Relaxed surfaces of FeNiTa2Ge2 (I-42d)

Miller indices refer to the conventional cell with roughly a = 5.7 Å, c = 11.4 Å. A slab's termination, or an adsorbate's site, needn't be the most stable one. Unless it was free, the lattice is the bulk crystal's, which may come from another functional.

A (102) slab (10 Fe, 20 Ge, 10 Ni and 20 Ta atoms), relaxed in RPBE:
60
Lattice="5.7724 0 0 0 16.3085 0 0 0 23.1035" pbc="T T F"
Ge 4.355 4.087 7.347
Ge 4.312 0.005 7.4
Ge 4.318 8.155 7.411
Ta 1.308 0.021 7.53
Ni 2.832 2.061 7.523
Ta 1.406 4.144 7.525
Fe 2.862 6.13 7.531
Ta 1.443 8.15 7.53
Fe 2.87 10.18 7.54
Ta 1.332 12.178 7.534
Ge 4.274 12.237 7.456
Ni 2.824 14.278 7.535
Fe 0.072 0.011 9.488
Ge 1.461 2.039 9.527
Ta 4.337 2.025 9.487
Ni 0.043 4.087 9.519
Ge 1.482 6.122 9.532
Ta 4.291 6.12 9.485
Ni 0.041 8.144 9.542
Ge 1.464 10.194 9.513
Ta 4.33 10.2 9.461
Fe 0.061 12.229 9.506
Ge 1.434 14.263 9.512
Ta 4.374 14.272 9.469
Ta 1.489 0.023 11.516
Ge 4.364 0.016 11.523
Fe 2.903 2.036 11.539
Ni 2.914 14.267 11.539
Ta 1.519 4.073 11.552
Ge 4.348 4.073 11.552
Fe 2.903 6.109 11.565
Ta 1.489 8.122 11.588
Ge 4.364 8.129 11.581
Ni 2.914 10.186 11.564
Ta 1.451 12.227 11.552
Ge 4.372 12.227 11.552
Ni 0.041 0.001 13.562
Ge 1.482 2.023 13.571
Ta 4.291 2.025 13.619
Ni 0.043 4.058 13.584
Ge 1.461 6.106 13.576
Ta 4.337 6.12 13.616
Fe 0.072 8.134 13.615
Ge 1.434 10.19 13.591
Ta 4.374 10.181 13.634
Fe 0.061 12.225 13.598
Ge 1.464 14.259 13.59
Ta 4.33 14.254 13.642
Fe 2.862 2.015 15.573
Ta 1.406 4.001 15.579
Ni 2.832 6.085 15.58
Ta 1.308 8.124 15.573
Ni 2.824 10.175 15.568
Ge 4.274 12.216 15.648
Ta 1.332 12.275 15.57
Fe 2.87 14.274 15.564
Ta 1.443 16.303 15.573
Ge 4.312 8.14 15.703
Ge 4.318 16.299 15.693
Ge 4.355 4.058 15.756

A (102) slab with H added as an adsorbate (20 Fe, 40 Ge, 1 H, 20 Ni and 40 Ta atoms), relaxed in RPBE with the first 72 atoms held:
121
Lattice="11.5448 0 0 0 16.3085 0 0 0 23.1035" pbc="T T F"
Ge 4.355 4.087 6.097
Ge 10.127 4.087 6.097
Ge 4.312 0.005 6.15
Ge 10.085 0.005 6.15
Ge 4.318 8.155 6.161
Ge 10.09 8.155 6.161
Ge 4.274 12.237 6.206
Ge 10.046 12.237 6.206
Ta 1.308 0.021 6.28
Ta 7.081 0.021 6.28
Ni 2.832 2.061 6.273
Ni 8.604 2.061 6.273
Ta 1.406 4.144 6.275
Ta 7.179 4.144 6.275
Fe 2.862 6.13 6.281
Fe 8.635 6.13 6.281
Ta 1.443 8.15 6.28
Ta 7.216 8.15 6.28
Fe 2.87 10.18 6.29
Fe 8.642 10.18 6.29
Ta 1.332 12.178 6.284
Ta 7.104 12.178 6.284
Ni 2.824 14.278 6.285
Ni 8.596 14.278 6.285
Fe 0.072 0.011 8.238
Fe 5.845 0.011 8.238
Ta 4.337 2.025 8.237
Ta 10.11 2.025 8.237
Ta 4.291 6.12 8.235
Ta 10.063 6.12 8.235
Ta 4.33 10.2 8.211
Ta 10.103 10.2 8.211
Ta 4.374 14.272 8.219
Ta 10.147 14.272 8.219
Ge 1.461 2.039 8.277
Ge 7.233 2.039 8.277
Ni 0.043 4.087 8.269
Ni 5.815 4.087 8.269
Ge 1.482 6.122 8.282
Ge 7.255 6.122 8.282
Ni 0.041 8.144 8.292
Ni 5.814 8.144 8.292
Ge 1.464 10.194 8.263
Ge 7.236 10.194 8.263
Fe 0.061 12.229 8.256
Fe 5.833 12.229 8.256
Ge 1.434 14.263 8.262
Ge 7.206 14.263 8.262
Ta 1.489 0.023 10.266
Ge 4.364 0.016 10.273
Ta 7.261 0.023 10.266
Ge 10.136 0.016 10.273
Fe 2.903 2.036 10.289
Fe 8.675 2.036 10.289
Ta 1.519 4.073 10.302
Ge 4.348 4.073 10.302
Ta 7.291 4.073 10.302
Ge 10.12 4.073 10.302
Fe 2.903 6.109 10.315
Fe 8.675 6.109 10.315
Ta 1.489 8.122 10.338
Ge 4.364 8.129 10.331
Ta 7.261 8.122 10.338
Ge 10.136 8.129 10.331
Ni 2.914 10.186 10.314
Ni 8.687 10.186 10.314
Ta 1.451 12.227 10.302
Ge 4.372 12.227 10.302
Ta 7.224 12.227 10.302
Ge 10.144 12.227 10.302
Ni 2.914 14.267 10.289
Ni 8.687 14.267 10.289
Ni 5.814 0.001 12.313
Ge 1.478 2.02 12.326
Ge 7.253 2.025 12.32
Ni 0.044 4.06 12.335
Ni 5.812 4.058 12.336
Ge 1.461 6.106 12.328
Ge 7.232 6.105 12.326
Ge 1.426 10.193 12.345
Ge 7.208 10.19 12.341
Fe 0.055 12.235 12.348
Ge 1.473 14.257 12.322
Ge 7.238 14.26 12.339
Ni 0.041 16.305 12.314
Ta 4.285 2.025 12.37
Ta 10.065 2.025 12.37
Ta 4.337 6.12 12.367
Ta 10.109 6.12 12.367
Fe 0.072 8.133 12.366
Fe 5.844 8.133 12.366
Ta 4.373 10.176 12.383
Ta 10.15 10.186 12.385
Fe 5.832 12.224 12.354
Ta 4.356 14.252 12.378
Ta 10.103 14.256 12.389
Fe 2.85 1.999 14.327
Fe 8.626 2.015 14.322
Ta 1.404 4 14.328
Ta 7.175 4.004 14.331
Ni 2.833 6.085 14.334
Ni 8.603 6.086 14.331
Ta 1.31 8.129 14.322
Ta 7.084 8.127 14.324
Ni 2.817 10.186 14.318
Ni 8.597 10.18 14.32
Ta 1.343 12.27 14.334
Ta 7.112 12.281 14.323
Fe 2.85 14.272 14.335
Fe 8.63 14.274 14.313
Ta 1.427 16.292 14.342
Ta 7.216 16.305 14.329
Ge 4.31 8.143 14.449
Ge 4.254 12.228 14.371
Ge 10.044 12.222 14.386
Ge 4.292 16.285 14.412
Ge 10.08 16.306 14.434
Ge 4.352 4.055 14.508
Ge 10.125 4.056 14.505
Ge 10.082 8.142 14.451
H 1.494 14.236 15.308

A (102) slab with H added as an adsorbate (20 Fe, 40 Ge, 1 H, 20 Ni and 40 Ta atoms), relaxed in RPBE with the first 72 atoms held:
121
Lattice="11.5448 0 0 0 16.3085 0 0 0 23.1035" pbc="T T F"
Ge 4.355 4.087 6.097
Ge 10.127 4.087 6.097
Ge 4.312 0.005 6.15
Ge 10.085 0.005 6.15
Ge 4.318 8.155 6.161
Ge 10.09 8.155 6.161
Ge 4.274 12.237 6.206
Ge 10.046 12.237 6.206
Ta 1.308 0.021 6.28
Ta 7.081 0.021 6.28
Ni 2.832 2.061 6.273
Ni 8.604 2.061 6.273
Ta 1.406 4.144 6.275
Ta 7.179 4.144 6.275
Fe 2.862 6.13 6.281
Fe 8.635 6.13 6.281
Ta 1.443 8.15 6.28
Ta 7.216 8.15 6.28
Fe 2.87 10.18 6.29
Fe 8.642 10.18 6.29
Ta 1.332 12.178 6.284
Ta 7.104 12.178 6.284
Ni 2.824 14.278 6.285
Ni 8.596 14.278 6.285
Fe 0.072 0.011 8.238
Fe 5.845 0.011 8.238
Ta 4.337 2.025 8.237
Ta 10.11 2.025 8.237
Ta 4.291 6.12 8.235
Ta 10.063 6.12 8.235
Ta 4.33 10.2 8.211
Ta 10.103 10.2 8.211
Ta 4.374 14.272 8.219
Ta 10.147 14.272 8.219
Ge 1.461 2.039 8.277
Ge 7.233 2.039 8.277
Ni 0.043 4.087 8.269
Ni 5.815 4.087 8.269
Ge 1.482 6.122 8.282
Ge 7.255 6.122 8.282
Ni 0.041 8.144 8.292
Ni 5.814 8.144 8.292
Ge 1.464 10.194 8.263
Ge 7.236 10.194 8.263
Fe 0.061 12.229 8.256
Fe 5.833 12.229 8.256
Ge 1.434 14.263 8.262
Ge 7.206 14.263 8.262
Ta 1.489 0.023 10.266
Ge 4.364 0.016 10.273
Ta 7.261 0.023 10.266
Ge 10.136 0.016 10.273
Fe 2.903 2.036 10.289
Fe 8.675 2.036 10.289
Ta 1.519 4.073 10.302
Ge 4.348 4.073 10.302
Ta 7.291 4.073 10.302
Ge 10.12 4.073 10.302
Fe 2.903 6.109 10.315
Fe 8.675 6.109 10.315
Ta 1.489 8.122 10.338
Ge 4.364 8.129 10.331
Ta 7.261 8.122 10.338
Ge 10.136 8.129 10.331
Ni 2.914 10.186 10.314
Ni 8.687 10.186 10.314
Ta 1.451 12.227 10.302
Ge 4.372 12.227 10.302
Ta 7.224 12.227 10.302
Ge 10.144 12.227 10.302
Ni 2.914 14.267 10.289
Ni 8.687 14.267 10.289
Ni 0.043 -0.001 12.311
Ni 5.813 0.003 12.313
Ge 1.48 2.027 12.332
Ge 7.256 2.023 12.322
Ni 0.042 4.06 12.334
Ni 5.812 4.057 12.333
Ge 1.465 6.105 12.305
Ge 7.228 6.107 12.325
Ge 1.429 10.185 12.35
Ge 7.208 10.192 12.342
Fe 0.063 12.226 12.349
Fe 5.834 12.226 12.349
Ge 1.466 14.259 12.344
Ge 7.236 14.261 12.34
Ta 4.284 2.026 12.374
Ta 10.068 2.027 12.371
Ta 4.334 6.122 12.366
Ta 10.107 6.12 12.367
Fe 0.072 8.132 12.366
Fe 5.844 8.138 12.368
Ta 4.373 10.183 12.386
Ta 10.153 10.174 12.389
Ta 4.331 14.255 12.392
Ta 10.103 14.253 12.391
Ta 1.44 0.001 14.318
Fe 2.861 2.032 14.335
Fe 8.638 2.018 14.324
Ta 1.411 4.047 14.337
Ta 7.175 4.004 14.324
Ni 2.833 6.091 14.339
Ni 8.598 6.084 14.324
Ta 1.327 8.105 14.33
Ta 7.083 8.124 14.322
Ni 2.817 10.165 14.324
Ni 8.602 10.175 14.32
Ta 1.33 12.272 14.318
Ta 7.104 12.279 14.32
Fe 2.878 14.277 14.317
Fe 8.642 14.274 14.314
Ta 7.215 16.305 14.323
Ge 4.264 12.21 14.387
Ge 10.042 12.216 14.393
Ge 4.316 16.306 14.443
Ge 10.089 16.299 14.443
Ge 4.372 4.062 14.504
Ge 10.124 4.064 14.501
Ge 4.326 8.141 14.463
Ge 10.089 8.129 14.453
H 1.592 5.914 15.403

A (102) slab with H added as an adsorbate (20 Fe, 40 Ge, 1 H, 20 Ni and 40 Ta atoms), relaxed in RPBE with the first 72 atoms held:
121
Lattice="11.5448 0 0 0 16.3085 0 0 0 23.1035" pbc="T T F"
Ge 4.355 4.087 6.097
Ge 10.127 4.087 6.097
Ge 4.312 0.005 6.15
Ge 10.085 0.005 6.15
Ge 4.318 8.155 6.161
Ge 10.09 8.155 6.161
Ge 4.274 12.237 6.206
Ge 10.046 12.237 6.206
Ta 1.308 0.021 6.28
Ta 7.081 0.021 6.28
Ni 2.832 2.061 6.273
Ni 8.604 2.061 6.273
Ta 1.406 4.144 6.275
Ta 7.179 4.144 6.275
Fe 2.862 6.13 6.281
Fe 8.635 6.13 6.281
Ta 1.443 8.15 6.28
Ta 7.216 8.15 6.28
Fe 2.87 10.18 6.29
Fe 8.642 10.18 6.29
Ta 1.332 12.178 6.284
Ta 7.104 12.178 6.284
Ni 2.824 14.278 6.285
Ni 8.596 14.278 6.285
Fe 0.072 0.011 8.238
Fe 5.845 0.011 8.238
Ta 4.337 2.025 8.237
Ta 10.11 2.025 8.237
Ta 4.291 6.12 8.235
Ta 10.063 6.12 8.235
Ta 4.33 10.2 8.211
Ta 10.103 10.2 8.211
Ta 4.374 14.272 8.219
Ta 10.147 14.272 8.219
Ge 1.461 2.039 8.277
Ge 7.233 2.039 8.277
Ni 0.043 4.087 8.269
Ni 5.815 4.087 8.269
Ge 1.482 6.122 8.282
Ge 7.255 6.122 8.282
Ni 0.041 8.144 8.292
Ni 5.814 8.144 8.292
Ge 1.464 10.194 8.263
Ge 7.236 10.194 8.263
Fe 0.061 12.229 8.256
Fe 5.833 12.229 8.256
Ge 1.434 14.263 8.262
Ge 7.206 14.263 8.262
Ta 1.489 0.023 10.266
Ge 4.364 0.016 10.273
Ta 7.261 0.023 10.266
Ge 10.136 0.016 10.273
Fe 2.903 2.036 10.289
Fe 8.675 2.036 10.289
Ta 1.519 4.073 10.302
Ge 4.348 4.073 10.302
Ta 7.291 4.073 10.302
Ge 10.12 4.073 10.302
Fe 2.903 6.109 10.315
Fe 8.675 6.109 10.315
Ta 1.489 8.122 10.338
Ge 4.364 8.129 10.331
Ta 7.261 8.122 10.338
Ge 10.136 8.129 10.331
Ni 2.914 10.186 10.314
Ni 8.687 10.186 10.314
Ta 1.451 12.227 10.302
Ge 4.372 12.227 10.302
Ta 7.224 12.227 10.302
Ge 10.144 12.227 10.302
Ni 2.914 14.267 10.289
Ni 8.687 14.267 10.289
Ni 0.032 0.002 12.331
Ni 5.803 -0.001 12.307
Ge 1.486 2.029 12.327
Ge 7.249 2.016 12.316
Ni 0.045 4.062 12.336
Ni 5.815 4.062 12.332
Ge 1.462 6.109 12.327
Ge 7.236 6.105 12.327
Ge 1.435 10.186 12.341
Ge 7.21 10.19 12.342
Fe 0.065 12.222 12.349
Fe 5.833 12.219 12.344
Ge 1.467 14.255 12.346
Ge 7.23 14.264 12.336
Ta 4.292 2.029 12.361
Ta 10.064 2.035 12.369
Ta 4.34 6.123 12.365
Ta 10.109 6.117 12.37
Fe 0.07 8.133 12.366
Fe 5.85 8.133 12.366
Ta 4.377 10.177 12.383
Ta 10.148 10.185 12.388
Ta 4.329 14.247 12.387
Ta 10.105 14.245 12.397
Fe 2.905 2.034 14.324
Fe 8.61 2.006 14.3
Ta 1.411 4.01 14.325
Ta 7.182 3.997 14.324
Ni 2.832 6.093 14.329
Ni 8.612 6.078 14.333
Ta 1.305 8.124 14.325
Ta 7.089 8.124 14.321
Ni 2.828 10.163 14.317
Ni 8.605 10.181 14.32
Ta 1.346 12.261 14.315
Ta 7.104 12.277 14.312
Fe 2.906 14.254 14.317
Fe 8.617 14.278 14.3
Ta 1.519 16.303 14.302
Ta 7.173 16.301 14.34
Ge 4.285 12.194 14.4
Ge 10.062 12.237 14.42
Ge 10.001 16.302 14.373
Ge 10.138 4.028 14.536
Ge 4.36 4.082 14.505
Ge 4.319 8.138 14.452
Ge 10.085 8.14 14.455
Ge 4.337 16.296 14.46
H 0.084 16.301 15.533

A (102) slab with N added as an adsorbate (20 Fe, 40 Ge, 1 N, 20 Ni and 40 Ta atoms), relaxed in RPBE with the first 72 atoms held:
121
Lattice="11.5448 0 0 0 16.3085 0 0 0 23.1035" pbc="T T F"
Ge 4.355 4.087 6.097
Ge 10.127 4.087 6.097
Ge 4.312 0.005 6.15
Ge 10.085 0.005 6.15
Ge 4.318 8.155 6.161
Ge 10.09 8.155 6.161
Ge 4.274 12.237 6.206
Ge 10.046 12.237 6.206
Ta 1.308 0.021 6.28
Ta 7.081 0.021 6.28
Ni 2.832 2.061 6.273
Ni 8.604 2.061 6.273
Ta 1.406 4.144 6.275
Ta 7.179 4.144 6.275
Fe 2.862 6.13 6.281
Fe 8.635 6.13 6.281
Ta 1.443 8.15 6.28
Ta 7.216 8.15 6.28
Fe 2.87 10.18 6.29
Fe 8.642 10.18 6.29
Ta 1.332 12.178 6.284
Ta 7.104 12.178 6.284
Ni 2.824 14.278 6.285
Ni 8.596 14.278 6.285
Fe 0.072 0.011 8.238
Fe 5.845 0.011 8.238
Ta 4.337 2.025 8.237
Ta 10.11 2.025 8.237
Ta 4.291 6.12 8.235
Ta 10.063 6.12 8.235
Ta 4.33 10.2 8.211
Ta 10.103 10.2 8.211
Ta 4.374 14.272 8.219
Ta 10.147 14.272 8.219
Ge 1.461 2.039 8.277
Ge 7.233 2.039 8.277
Ni 0.043 4.087 8.269
Ni 5.815 4.087 8.269
Ge 1.482 6.122 8.282
Ge 7.255 6.122 8.282
Ni 0.041 8.144 8.292
Ni 5.814 8.144 8.292
Ge 1.464 10.194 8.263
Ge 7.236 10.194 8.263
Fe 0.061 12.229 8.256
Fe 5.833 12.229 8.256
Ge 1.434 14.263 8.262
Ge 7.206 14.263 8.262
Ta 1.489 0.023 10.266
Ge 4.364 0.016 10.273
Ta 7.261 0.023 10.266
Ge 10.136 0.016 10.273
Fe 2.903 2.036 10.289
Fe 8.675 2.036 10.289
Ta 1.519 4.073 10.302
Ge 4.348 4.073 10.302
Ta 7.291 4.073 10.302
Ge 10.12 4.073 10.302
Fe 2.903 6.109 10.315
Fe 8.675 6.109 10.315
Ta 1.489 8.122 10.338
Ge 4.364 8.129 10.331
Ta 7.261 8.122 10.338
Ge 10.136 8.129 10.331
Ni 2.914 10.186 10.314
Ni 8.687 10.186 10.314
Ta 1.451 12.227 10.302
Ge 4.372 12.227 10.302
Ta 7.224 12.227 10.302
Ge 10.144 12.227 10.302
Ni 2.914 14.267 10.289
Ni 8.687 14.267 10.289
Ni 5.816 0.02 12.341
Ge 1.482 2.019 12.309
Ge 7.306 2.027 12.272
Ta 10.143 2.022 12.317
Ni 0.047 4.081 12.317
Ge 1.459 6.117 12.321
Ge 1.432 10.189 12.341
Ge 7.206 10.189 12.346
Fe 0.057 12.216 12.347
Fe 5.838 12.225 12.347
Ge 1.462 14.248 12.334
Ni 0.043 16.28 12.296
Ta 4.288 2.022 12.379
Ni 5.817 4.037 12.369
Ta 4.353 6.112 12.364
Ge 7.227 6.081 12.359
Ta 10.101 6.133 12.38
Fe 0.064 8.138 12.371
Fe 5.847 8.134 12.369
Ta 4.374 10.185 12.383
Ta 10.14 10.184 12.388
Ta 10.083 14.231 12.41
Ta 4.342 14.253 12.389
Ge 7.237 14.292 12.388
Fe 2.794 2.008 14.307
Fe 8.747 2.009 14.269
Ta 1.359 4.001 14.33
Ni 2.813 6.089 14.323
Ta 1.299 8.125 14.329
Ta 7.067 8.106 14.329
Ni 2.826 10.173 14.318
Ni 8.593 10.167 14.328
Ta 1.331 12.271 14.318
Ta 7.103 12.287 14.315
Fe 2.862 14.267 14.308
Ta 1.396 16.293 14.328
Ge 4.201 -0.001 14.399
Ta 7.154 0.187 14.441
Ge 4.21 4.047 14.436
Ge 10.104 4.064 14.445
Ni 8.594 6.057 14.376
Ge 4.299 8.137 14.436
Ge 10.069 8.14 14.447
Ge 4.281 12.218 14.404
Ge 10.063 12.206 14.421
Fe 8.668 14.251 14.368
Ge 10.065 16.288 14.394
Ta 7.109 3.8 14.474
N 7.053 1.995 15.294

A (102) slab with N added as an adsorbate (20 Fe, 40 Ge, 1 N, 20 Ni and 40 Ta atoms), relaxed in RPBE with the first 72 atoms held:
121
Lattice="11.5448 0 0 0 16.3085 0 0 0 23.1035" pbc="T T F"
Ge 4.355 4.087 6.097
Ge 10.127 4.087 6.097
Ge 4.312 0.005 6.15
Ge 10.085 0.005 6.15
Ge 4.318 8.155 6.161
Ge 10.09 8.155 6.161
Ge 4.274 12.237 6.206
Ge 10.046 12.237 6.206
Ta 1.308 0.021 6.28
Ta 7.081 0.021 6.28
Ni 2.832 2.061 6.273
Ni 8.604 2.061 6.273
Ta 1.406 4.144 6.275
Ta 7.179 4.144 6.275
Fe 2.862 6.13 6.281
Fe 8.635 6.13 6.281
Ta 1.443 8.15 6.28
Ta 7.216 8.15 6.28
Fe 2.87 10.18 6.29
Fe 8.642 10.18 6.29
Ta 1.332 12.178 6.284
Ta 7.104 12.178 6.284
Ni 2.824 14.278 6.285
Ni 8.596 14.278 6.285
Fe 0.072 0.011 8.238
Fe 5.845 0.011 8.238
Ta 4.337 2.025 8.237
Ta 10.11 2.025 8.237
Ta 4.291 6.12 8.235
Ta 10.063 6.12 8.235
Ta 4.33 10.2 8.211
Ta 10.103 10.2 8.211
Ta 4.374 14.272 8.219
Ta 10.147 14.272 8.219
Ge 1.461 2.039 8.277
Ge 7.233 2.039 8.277
Ni 0.043 4.087 8.269
Ni 5.815 4.087 8.269
Ge 1.482 6.122 8.282
Ge 7.255 6.122 8.282
Ni 0.041 8.144 8.292
Ni 5.814 8.144 8.292
Ge 1.464 10.194 8.263
Ge 7.236 10.194 8.263
Fe 0.061 12.229 8.256
Fe 5.833 12.229 8.256
Ge 1.434 14.263 8.262
Ge 7.206 14.263 8.262
Ta 1.489 0.023 10.266
Ge 4.364 0.016 10.273
Ta 7.261 0.023 10.266
Ge 10.136 0.016 10.273
Fe 2.903 2.036 10.289
Fe 8.675 2.036 10.289
Ta 1.519 4.073 10.302
Ge 4.348 4.073 10.302
Ta 7.291 4.073 10.302
Ge 10.12 4.073 10.302
Fe 2.903 6.109 10.315
Fe 8.675 6.109 10.315
Ta 1.489 8.122 10.338
Ge 4.364 8.129 10.331
Ta 7.261 8.122 10.338
Ge 10.136 8.129 10.331
Ni 2.914 10.186 10.314
Ni 8.687 10.186 10.314
Ta 1.451 12.227 10.302
Ge 4.372 12.227 10.302
Ta 7.224 12.227 10.302
Ge 10.144 12.227 10.302
Ni 2.914 14.267 10.289
Ni 8.687 14.267 10.289
Ni 0.049 0.003 12.314
Ge 7.256 2.011 12.314
Ni 5.82 4.037 12.323
Ge 1.499 6.121 12.265
Ta 4.402 6.121 12.324
Ge 7.235 6.103 12.321
Ge 7.201 10.202 12.334
Ge 1.461 14.256 12.345
Ge 7.232 14.26 12.34
Ni 5.807 16.304 12.315
Ta 4.275 2.011 12.382
Ta 10.081 2.031 12.367
Ge 1.481 2.059 12.37
Ni 0.047 4.087 12.357
Ta 10.109 6.122 12.376
Fe 0.059 8.093 12.388
Fe 5.849 8.152 12.355
Ge 1.427 10.152 12.387
Ta 4.362 10.19 12.392
Ta 10.159 10.172 12.383
Fe 0.064 12.218 12.351
Fe 5.822 12.23 12.351
Ta 4.32 14.254 12.394
Ta 10.103 14.252 12.391
Ta 1.457 0.008 14.318
Fe 8.625 2.009 14.318
Ta 7.146 3.974 14.335
Ni 3.002 6.103 14.299
Ni 8.549 6.073 14.319
Ta 7.06 8.128 14.319
Ni 8.584 10.183 14.309
Ta 1.319 12.255 14.323
Ta 7.093 12.277 14.321
Fe 2.868 14.265 14.32
Fe 8.637 14.273 14.312
Ta 7.204 16.304 14.328
Fe 2.896 2.015 14.369
Ge 4.303 4.053 14.425
Ge 9.972 8.136 14.407
Ge 4.29 8.163 14.402
Ni 2.815 10.142 14.366
Ge 4.257 12.211 14.396
Ge 10.034 12.215 14.386
Ge 10.082 16.298 14.428
Ge 10.012 4.068 14.478
Ta 1.28 4.239 14.456
Ta 1.223 7.925 14.471
Ge 4.316 16.292 14.467
N 1.238 6.063 15.211
